Relaxed crystal structures

TbCd (Pm-3m), relaxed in r2SCAN:
{"group": "Pm-3m", "cell": {"a": 3.74}, "sites": [["Tb", "1a", 0, 0, 0], ["Cd", "1b", 0.5, 0.5, 0.5]]}

TbHg (Pm-3m), relaxed in r2SCAN:
{"group": "Pm-3m", "cell": {"a": 3.707}, "sites": [["Tb", "1a", 0, 0, 0], ["Hg", "1b", 0.5, 0.5, 0.5]]}

TbTl (P4/mmm), relaxed in r2SCAN:
{"group": "P4/mmm", "cell": {"a": 3.524, "c": 4.324}, "sites": [["Tb", "1a", 0, 0, 0], ["Tl", "1d", 0.5, 0.5, 0.5]]}

TbTl (Cmcm), relaxed in r2SCAN:
{"group": "Cmcm", "cell": {"a": 4.567, "b": 11.457, "c": 4.357}, "sites": [["Tb", "4c", 0, 0.1337, 0.25], ["Tl", "4c", 0, 0.4081, 0.25]]}

TbTe (Fm-3m), relaxed in r2SCAN:
{"group": "Fm-3m", "cell": {"a": 6.168}, "sites": [["Tb", "4a", 0, 0, 0], ["Te", "4b", 0.5, 0.5, 0.5]]}

TbTe (P63/mmc), relaxed in r2SCAN:
{"group": "P6_3/mmc", "cell": {"a": 4.254, "c": 7.595}, "sites": [["Tb", "2a", 0, 0, 0], ["Te", "2c", "1/3", "2/3", 0.25]]}

TbSb (Fm-3m), relaxed in r2SCAN:
{"group": "Fm-3m", "cell": {"a": 6.215}, "sites": [["Tb", "4a", 0, 0, 0], ["Sb", "4b", 0.5, 0.5, 0.5]]}
